Relaxed structures: Fm-3m CaF2(111) on Fm-3m AgCl(100)

6 cells of CaF2(111) on 5 of AgCl(100), with [10-1] along [011]; the film is strained by +1.4% and −2.4% in the plane and +0.7% along its normal. The learned potential PET-MAD placed the film on the substrate, for up to three pairs of terminations. DFT then relaxed up to 6 Å on each side of the interface, with the rest of the substrate held and the rest of the film rigid, and the same atoms of each slab alone.

The interface (40 Ag, 36 Ca, 40 Cl and 72 F atoms), relaxed in r2SCAN+rVV10:
188
Lattice="3.8906 0 0 0 19.4528 0 0 0 53.76" pbc="T T F"
Cl 0.009 0.025 7.217
Cl 0.009 3.916 7.217
Cl 0.009 7.806 7.217
Cl 0.009 11.697 7.217
Cl 0.009 15.587 7.217
Ag 1.954 1.965 7.427
Ag 1.954 5.856 7.427
Ag 1.954 9.746 7.427
Ag 1.954 13.637 7.427
Ag 1.954 17.527 7.427
Ag 0.022 0.02 9.996
Ag 0.022 3.911 9.996
Ag 0.022 7.801 9.996
Ag 0.022 11.692 9.996
Ag 0.022 15.582 9.996
Cl 1.968 1.969 10.125
Cl 1.968 5.86 10.125
Cl 1.968 9.75 10.125
Cl 1.968 13.641 10.125
Cl 1.968 17.531 10.125
Cl 0 0 12.844
Ag 1.945 1.945 12.844
Cl 0 3.891 12.844
Ag 1.945 5.836 12.844
Cl 0 7.781 12.844
Ag 1.945 9.726 12.844
Cl 0 11.672 12.844
Ag 1.945 13.617 12.844
Cl 0 15.562 12.844
Ag 1.945 17.508 12.844
Ag 0 0 15.596
Cl 1.945 1.945 15.596
Ag 0 3.891 15.596
Cl 1.945 5.836 15.596
Ag 0 7.781 15.596
Cl 1.945 9.726 15.596
Ag 0 11.672 15.596
Cl 1.945 13.617 15.596
Ag 0 15.562 15.596
Cl 1.945 17.508 15.596
Cl 0 0 18.347
Ag 1.945 1.945 18.347
Cl 0 3.891 18.347
Ag 1.945 5.836 18.347
Cl 0 7.781 18.347
Ag 1.945 9.726 18.347
Cl 0 11.672 18.347
Ag 1.945 13.617 18.347
Cl 0 15.562 18.347
Ag 1.945 17.508 18.347
Ag 0 0 21.098
Cl 1.945 1.945 21.098
Ag 0 3.891 21.098
Cl 1.945 5.836 21.098
Ag 0 7.781 21.098
Cl 1.945 9.726 21.098
Ag 0 11.672 21.098
Cl 1.945 13.617 21.098
Ag 0 15.562 21.098
Cl 1.945 17.508 21.098
Ag 1.907 1.918 23.846
Cl 3.821 3.867 23.835
Cl 3.884 7.774 23.837
Cl 3.886 11.676 23.838
Cl 3.857 15.548 23.84
Cl 0.005 19.422 23.847
Ag 1.925 5.824 23.89
Ag 1.916 9.722 23.903
Ag 1.942 13.602 23.888
Ag 1.921 17.479 23.86
Cl 2.014 1.827 26.637
Ag 3.792 3.697 26.588
Ag 3.695 7.614 26.628
Ag 0.044 11.695 26.65
Ag 3.768 15.603 26.618
Ag 0.078 19.384 26.599
Cl 1.476 5.724 26.653
Cl 2.374 9.743 26.671
Cl 1.557 13.692 26.695
Cl 2.072 17.511 26.673
F 0.876 3.233 29.125
F 2.976 12.763 29.146
F 0.87 16.065 29.095
F 2.967 19.395 29.089
F 2.95 6.443 29.198
F 0.888 9.588 29.255
Ca 0.976 1.03 29.901
Ca 0.977 13.897 29.892
Ca 2.86 17.189 29.867
Ca 2.865 4.277 29.967
Ca 0.968 7.468 30.02
Ca 2.87 10.653 29.981
F 2.885 2.083 30.708
F 2.877 15 30.681
F 0.957 18.277 30.666
F 0.949 5.301 30.78
F 2.882 8.511 30.817
F 0.968 11.763 30.764
F 0.945 1.018 32.244
F 2.892 17.228 32.223
F 2.89 4.254 32.297
F 0.944 7.491 32.341
F 2.898 10.74 32.315
F 0.943 13.992 32.257
Ca 2.89 15.056 33.045
Ca 0.944 18.292 33.042
Ca 2.891 2.08 33.07
Ca 0.943 5.323 33.106
Ca 2.891 8.574 33.115
Ca 0.947 11.821 33.082
F 0.945 3.14 33.871
F 2.889 6.387 33.89
F 0.947 9.649 33.889
F 2.891 12.9 33.869
F 0.945 16.136 33.851
F 2.89 19.361 33.851
F 2.89 2.123 35.43
F 0.944 5.366 35.43
F 2.89 8.608 35.43
F 0.944 11.85 35.43
F 2.89 15.092 35.43
F 0.944 18.334 35.43
Ca 0.944 3.189 36.227
Ca 2.889 6.431 36.227
Ca 0.944 9.673 36.227
Ca 2.889 12.915 36.227
Ca 0.944 16.157 36.227
Ca 2.889 19.399 36.227
F 0.944 1.012 37.023
F 2.89 4.254 37.023
F 0.944 7.496 37.023
F 2.89 10.738 37.023
F 0.944 13.981 37.023
F 2.89 17.223 37.023
F 0.944 3.204 38.585
F 2.89 6.446 38.585
F 0.944 9.688 38.585
F 2.89 12.931 38.585
F 0.944 16.173 38.585
F 2.89 19.415 38.585
Ca 0.944 1.027 39.382
Ca 2.889 4.269 39.382
Ca 0.944 7.512 39.382
Ca 2.889 10.754 39.382
Ca 0.944 13.996 39.382
Ca 2.889 17.238 39.382
F 2.89 2.093 40.178
F 0.944 5.335 40.178
F 2.89 8.577 40.178
F 0.944 11.819 40.178
F 2.89 15.061 40.178
F 0.944 18.303 40.178
F 0.945 1.066 41.743
F 2.89 4.308 41.743
F 0.945 7.55 41.743
F 2.89 10.792 41.743
F 0.945 14.034 41.743
F 2.89 17.277 41.743
Ca 2.886 2.136 42.545
Ca 0.941 5.378 42.545
Ca 2.886 8.621 42.545
Ca 0.941 11.863 42.545
Ca 2.886 15.105 42.545
Ca 0.941 18.347 42.545
F 0.945 3.205 43.338
F 2.89 6.447 43.338
F 0.945 9.69 43.338
F 2.89 12.932 43.338
F 0.945 16.174 43.338
F 2.89 19.416 43.338
F 2.896 2.174 44.879
F 0.95 5.416 44.879
F 2.896 8.659 44.879
F 0.95 11.901 44.879
F 2.896 15.143 44.879
F 0.95 18.385 44.879
Ca 2.894 -0.001 45.681
Ca 0.949 3.241 45.681
Ca 2.894 6.483 45.681
Ca 0.949 9.725 45.681
Ca 2.894 12.967 45.681
Ca 0.949 16.209 45.681
F 0.951 1.082 46.502
F 2.896 4.324 46.502
F 0.951 7.566 46.502
F 2.896 10.809 46.502
F 0.951 14.051 46.502
F 2.896 17.293 46.502

The strained slab of Fm-3m CaF2(111) alone (36 Ca and 72 F atoms), relaxed in r2SCAN+rVV10:
108
Lattice="3.8906 0 0 0 19.4528 0 0 0 30.72" pbc="T T F"
F 0.94 3.131 6.687
F 2.886 6.373 6.687
F 0.94 9.615 6.686
F 2.886 12.857 6.687
F 0.941 16.1 6.687
F 2.885 19.342 6.687
Ca 0.94 0.971 7.494
Ca 2.885 4.213 7.495
Ca 0.94 7.455 7.494
Ca 2.885 10.697 7.494
Ca 0.94 13.939 7.495
Ca 2.885 17.181 7.494
F 2.885 2.039 8.293
F 0.94 5.282 8.293
F 2.885 8.524 8.293
F 0.94 11.766 8.293
F 2.885 15.008 8.293
F 0.94 18.25 8.293
F 0.939 1.006 9.833
F 2.885 4.249 9.833
F 0.939 7.491 9.833
F 2.885 10.733 9.833
F 0.94 13.975 9.833
F 2.885 17.218 9.833
Ca 2.884 2.078 10.631
Ca 0.939 5.32 10.631
Ca 2.884 8.562 10.631
Ca 0.939 11.804 10.631
Ca 2.884 15.046 10.631
Ca 0.939 18.289 10.631
F 0.939 3.149 11.425
F 2.884 6.391 11.425
F 0.939 9.633 11.425
F 2.885 12.876 11.425
F 0.939 16.117 11.425
F 2.884 19.36 11.425
F 2.884 2.119 12.985
F 0.938 5.361 12.985
F 2.884 8.603 12.985
F 0.938 11.845 12.985
F 2.884 15.087 12.985
F 0.938 18.329 12.985
Ca 0.938 3.184 13.781
Ca 2.883 6.426 13.781
Ca 0.938 9.668 13.781
Ca 2.883 12.91 13.781
Ca 0.938 16.152 13.781
Ca 2.883 19.395 13.781
F 0.938 1.007 14.577
F 2.883 4.25 14.577
F 0.938 7.492 14.577
F 2.883 10.734 14.577
F 0.938 13.976 14.577
F 2.883 17.218 14.577
F 0.938 3.2 16.139
F 2.884 6.442 16.139
F 0.938 9.684 16.139
F 2.884 12.926 16.139
F 0.938 16.168 16.139
F 2.884 19.41 16.139
Ca 0.938 1.023 16.936
Ca 2.883 4.265 16.936
Ca 0.938 7.507 16.936
Ca 2.883 10.749 16.936
Ca 0.938 13.991 16.936
Ca 2.883 17.233 16.936
F 2.883 2.088 17.732
F 0.938 5.33 17.732
F 2.883 8.572 17.732
F 0.938 11.814 17.732
F 2.883 15.057 17.732
F 0.938 18.299 17.732
F 0.939 1.061 19.297
F 2.884 4.303 19.297
F 0.939 7.546 19.297
F 2.884 10.788 19.297
F 0.939 14.03 19.297
F 2.884 17.272 19.297
Ca 2.88 2.132 20.099
Ca 0.935 5.374 20.099
Ca 2.88 8.616 20.099
Ca 0.935 11.858 20.099
Ca 2.88 15.1 20.099
Ca 0.935 18.342 20.099
F 0.939 3.201 20.892
F 2.884 6.443 20.892
F 0.939 9.685 20.892
F 2.884 12.927 20.892
F 0.939 16.169 20.892
F 2.884 19.411 20.892
F 2.889 2.17 22.433
F 0.944 5.412 22.433
F 2.889 8.654 22.433
F 0.944 11.896 22.433
F 2.889 15.138 22.433
F 0.944 18.38 22.433
Ca 0.942 3.236 23.235
Ca 2.888 6.478 23.235
Ca 0.942 9.72 23.235
Ca 2.888 12.963 23.235
Ca 0.942 16.205 23.235
Ca 2.888 19.447 23.235
F 0.945 1.077 24.057
F 2.89 4.32 24.057
F 0.945 7.562 24.057
F 2.89 10.804 24.057
F 0.945 14.046 24.057
F 2.89 17.288 24.057
